Relaxed surfaces of CaRh2Si (Pnma)

Miller indices refer to the conventional cell with roughly a = 7.2 Å, b = 6.8 Å, c = 5.5 Å. A slab's termination, or an adsorbate's site, needn't be the most stable one. Unless it was free, the lattice is the bulk crystal's, which may come from another functional.

A (101) slab (12 Ca, 24 Rh and 12 Si atoms), relaxed in r2SCAN:
48
Lattice="6.8067 0 0 0 8.9264 0 0 0 27.1564" pbc="T T F"
Ca 5.105 7.213 7.414
Ca 1.702 3.068 7.623
Rh 3.71 1.06 8.18
Rh 6.5 1.06 8.18
Si 1.702 6.047 8.338
Si 5.105 2.818 8.947
Rh 3.699 4.827 9.026
Rh 6.511 4.827 9.026
Si 1.702 0.678 9.328
Rh 0.276 7.547 9.395
Rh 3.127 7.547 9.395
Si 5.105 6.379 10.248
Rh 0.333 2.331 10.525
Rh 3.07 2.331 10.525
Ca 5.105 0.38 10.77
Ca 1.702 4.979 11.002
Ca 5.105 3.914 11.834
Ca 1.702 8.566 12.038
Rh 3.719 6.643 12.309
Rh 6.491 6.643 12.309
Si 1.702 2.552 12.543
Rh 3.719 1.358 13.33
Rh 6.491 1.358 13.33
Si 5.105 8.218 13.481
Si 1.702 6.12 13.676
Rh 0.316 4.053 13.826
Rh 3.088 4.053 13.826
Si 5.105 2.86 14.613
Rh 0.316 7.695 14.848
Rh 3.087 7.695 14.848
Ca 5.105 5.772 15.118
Ca 1.702 1.497 15.322
Ca 5.105 0.432 16.155
Ca 1.702 5.031 16.387
Rh 3.737 3.081 16.632
Rh 6.473 3.081 16.632
Si 1.702 7.959 16.908
Si 5.105 4.734 17.829
Rh 3.679 6.791 17.761
Rh 6.531 6.791 17.761
Rh 0.295 0.585 18.131
Rh 3.108 0.585 18.131
Si 1.702 2.593 18.21
Si 5.105 8.291 18.818
Rh 0.306 4.351 18.977
Rh 3.097 4.351 18.977
Ca 5.105 2.343 19.533
Ca 1.702 7.125 19.742

A (011) slab (12 Ca, 24 Rh and 12 Si atoms), relaxed in r2SCAN:
48
Lattice="6.9502 0 0 0 8.8152 0 0 0 26.9295" pbc="T T F"
Ca 0.014 1.086 7.293
Ca 3.461 5.493 7.293
Rh 2.54 2.917 8.071
Rh 0.935 7.324 8.071
Rh 5.799 3.548 8.618
Rh 4.626 7.955 8.618
Si 4.34 1.534 8.712
Si 6.085 5.942 8.712
Rh 2.253 0.555 9.332
Rh 1.222 4.963 9.332
Si 0.816 2.558 9.679
Si 2.659 6.965 9.679
Rh 5.766 1.768 10.701
Ca 3.444 3.633 10.675
Rh 4.66 6.176 10.701
Ca 0.031 8.041 10.675
Ca 3.609 0.044 11.765
Ca 6.816 4.452 11.765
Rh 1.286 1.995 12.039
Rh 2.189 6.403 12.039
Si 6.217 0.95 12.943
Si 4.208 5.358 12.943
Rh 4.67 2.899 13.171
Rh 5.756 7.307 13.171
Rh 2.28 4.219 13.758
Rh 1.195 8.627 13.758
Si 2.742 1.761 13.987
Si 0.733 6.169 13.987
Rh 4.761 0.716 14.891
Rh 5.664 5.123 14.891
Ca 0.134 2.667 15.165
Ca 3.341 7.075 15.165
Rh 2.291 0.943 16.228
Rh 1.185 5.35 16.228
Ca 3.506 3.485 16.255
Ca 6.919 7.893 16.255
Si 4.291 0.153 17.25
Si 6.134 4.561 17.25
Rh 5.728 2.156 17.597
Rh 4.697 6.563 17.597
Si 0.865 1.177 18.217
Si 2.61 5.584 18.217
Rh 1.151 3.571 18.311
Rh 2.324 7.978 18.311
Rh 4.41 4.202 18.858
Rh 6.015 8.61 18.858
Ca 3.489 1.625 19.636
Ca 6.936 6.033 19.636

A (110) slab (12 Ca, 24 Rh and 12 Si atoms), relaxed in r2SCAN:
48
Lattice="5.6014 0 0 0 9.7281 0 0 0 28.3839" pbc="T T F"
Rh 5.343 8.699 7.609
Ca 3.503 1.254 7.739
Ca 1.052 5.872 7.803
Rh 3.986 4.677 7.898
Si 3.825 7.02 7.932
Rh 0.373 2.95 8.218
Rh 2.142 8.384 8.753
Si 0.767 0.774 8.884
Si 4.984 4.271 9.993
Rh 3.361 6.17 10.076
Rh 4.788 1.816 10.383
Ca 2.152 3.458 10.415
Ca 4.941 8.48 10.41
Rh 2.342 0.587 10.679
Rh 0.77 5.884 11.11
Si 2.113 7.984 11.168
Rh 4.967 3.786 12.323
Si 3.545 1.777 12.511
Rh 3.551 9.099 12.849
Ca 0.733 1.074 13.01
Ca 3.499 6.113 12.955
Rh 0.627 7.852 13.1
Rh 2.125 3.463 13.535
Si 0.701 5.494 13.489
Rh 3.476 1.3 14.849
Si 4.901 8.997 14.895
Rh 4.974 6.639 15.284
Ca 4.869 3.689 15.374
Ca 2.102 8.377 15.429
Rh 2.05 5.392 15.535
Si 2.057 2.985 15.873
Rh 0.635 0.976 16.061
Si 3.488 6.506 17.216
Rh 4.831 8.606 17.274
Rh 3.26 4.176 17.704
Ca 3.45 1.305 17.969
Rh 0.813 2.946 18.001
Ca 0.66 6.011 17.974
Rh 2.24 8.321 18.308
Si 0.618 0.492 18.391
Si 4.834 3.989 19.5
Rh 3.459 6.106 19.631
Rh 5.229 1.813 20.166
Rh 1.616 0.086 20.486
Si 1.776 7.471 20.452
Ca 2.098 3.508 20.645
Ca 4.549 8.619 20.581
Rh 0.258 5.792 20.775
